Relaxed surfaces of Nb4MoC4 (I4/m)

Miller indices refer to the conventional cell with roughly a = 7.0 Å, c = 4.5 Å. A slab's termination, or an adsorbate's site, needn't be the most stable one. Unless it was free, the lattice is the bulk crystal's, which may come from another functional.

A (001) slab with O added as an adsorbate (C16Mo4Nb16O), relaxed in r2SCAN with the first 18 atoms held:
37
Lattice="6.9612 0 0 0 6.9612 0 0 0 21.4946" pbc="T T F"
C 4.876 0.716 6.069
C 0.716 2.085 6.069
C 6.245 4.876 6.069
C 2.085 6.245 6.069
Mo 0 0 6.279
Nb 2.712 1.293 6.267
Nb 5.669 2.712 6.267
Nb 1.293 4.25 6.267
Nb 4.25 5.669 6.267
Nb 4.869 0.722 8.419
C 2.814 1.397 8.355
Nb 0.722 2.093 8.419
C 5.565 2.814 8.355
Mo 3.481 3.481 8.39
C 1.397 4.147 8.355
Nb 6.239 4.869 8.419
C 4.147 5.565 8.355
Nb 2.093 6.239 8.419
Mo 0 0 10.597
C 4.876 0.666 10.643
Nb 2.771 1.402 10.572
C 0.666 2.084 10.643
Nb 5.559 2.771 10.572
Nb 1.401 4.19 10.572
C 6.295 4.877 10.643
Nb 4.19 5.559 10.572
C 2.084 6.295 10.643
Nb 4.805 0.776 12.72
Nb 0.776 2.156 12.72
Mo 3.48 3.481 12.672
Nb 6.185 4.805 12.72
Nb 2.155 6.185 12.72
C 2.79 1.398 12.911
C 5.563 2.79 12.911
C 1.397 4.171 12.912
C 4.171 5.563 12.912
O 0.001 0.001 13.115

A (001) slab with OH added as an adsorbate (C16HMo4Nb16O), relaxed in r2SCAN with the first 18 atoms held:
38
Lattice="6.9612 0 0 0 6.9612 0 0 0 21.4946" pbc="T T F"
C 4.876 0.716 6.069
C 0.716 2.085 6.069
C 6.245 4.876 6.069
C 2.085 6.245 6.069
Mo 0 0 6.279
Nb 2.712 1.293 6.267
Nb 5.669 2.712 6.267
Nb 1.293 4.25 6.267
Nb 4.25 5.669 6.267
Nb 4.869 0.722 8.419
C 2.814 1.397 8.355
Nb 0.722 2.093 8.419
C 5.565 2.814 8.355
Mo 3.481 3.481 8.39
C 1.397 4.147 8.355
Nb 6.239 4.869 8.419
C 4.147 5.565 8.355
Nb 2.093 6.239 8.419
Mo 0 0 10.552
C 4.878 0.666 10.648
Nb 2.764 1.392 10.57
C 0.666 2.084 10.648
Nb 5.57 2.763 10.57
Nb 1.392 4.198 10.57
C 6.295 4.878 10.648
Nb 4.198 5.57 10.571
C 2.084 6.295 10.648
Nb 4.807 0.763 12.73
Nb 0.763 2.155 12.73
Mo 3.481 3.481 12.683
Nb 6.198 4.805 12.73
Nb 2.156 6.199 12.73
C 2.802 1.396 12.907
C 5.564 2.802 12.908
C 1.396 4.16 12.908
C 4.16 5.564 12.908
O 6.957 0.002 13.809
H 6.955 0.001 14.775

A (001) slab with O added as an adsorbate (C16Mo4Nb16O), relaxed in HSE06+D4 with the first 18 atoms held:
37
Lattice="6.9612 0 0 0 6.9612 0 0 0 21.4946" pbc="T T F"
C 4.876 0.716 6.069
C 0.716 2.085 6.069
C 6.245 4.876 6.069
C 2.085 6.245 6.069
Mo 0 0 6.279
Nb 2.712 1.293 6.267
Nb 5.669 2.712 6.267
Nb 1.293 4.25 6.267
Nb 4.25 5.669 6.267
Nb 4.869 0.722 8.419
C 2.814 1.397 8.355
Nb 0.722 2.093 8.419
C 5.565 2.814 8.355
Mo 3.481 3.481 8.39
C 1.397 4.147 8.355
Nb 6.239 4.869 8.419
C 4.147 5.565 8.355
Nb 2.093 6.239 8.419
Nb 2.755 1.385 10.529
Nb 5.576 2.755 10.529
Nb 1.385 4.207 10.529
Nb 4.207 5.576 10.529
C 4.86 0.677 10.596
C 0.677 2.102 10.596
C 6.284 4.859 10.596
C 2.102 6.284 10.596
Mo 0 0 10.678
Nb 4.785 0.774 12.644
Nb 0.775 2.176 12.644
Mo 3.481 3.48 12.605
Nb 6.187 4.785 12.644
Nb 2.176 6.186 12.644
C 2.781 1.393 12.834
C 5.568 2.78 12.834
C 1.393 4.181 12.835
C 4.181 5.568 12.834
O 0.001 0 12.889

A (001) slab with OH added as an adsorbate (C16HMo4Nb16O), relaxed in HSE06+D4 with the first 18 atoms held:
38
Lattice="6.9612 0 0 0 6.9612 0 0 0 21.4946" pbc="T T F"
C 4.876 0.716 6.069
C 0.716 2.085 6.069
C 6.245 4.876 6.069
C 2.085 6.245 6.069
Mo 0 0 6.279
Nb 2.712 1.293 6.267
Nb 5.669 2.712 6.267
Nb 1.293 4.25 6.267
Nb 4.25 5.669 6.267
Nb 4.869 0.722 8.419
C 2.814 1.397 8.355
Nb 0.722 2.093 8.419
C 5.565 2.814 8.355
Mo 3.481 3.481 8.39
C 1.397 4.147 8.355
Nb 6.239 4.869 8.419
C 4.147 5.565 8.355
Nb 2.093 6.239 8.419
Nb 2.751 1.376 10.538
Nb 5.585 2.751 10.537
Nb 1.375 4.211 10.538
Nb 4.211 5.585 10.538
Mo 6.96 6.96 10.544
C 4.874 0.673 10.606
C 0.673 2.087 10.607
C 6.287 4.874 10.606
C 2.087 6.287 10.606
Mo 3.481 3.48 12.627
Nb 4.801 0.76 12.668
Nb 0.761 2.161 12.668
Nb 6.199 4.801 12.668
Nb 2.161 6.198 12.668
C 2.799 1.396 12.837
C 5.564 2.8 12.836
C 1.395 4.162 12.837
C 4.162 5.564 12.836
O 6.96 0.005 13.758
H 0 0.006 14.721
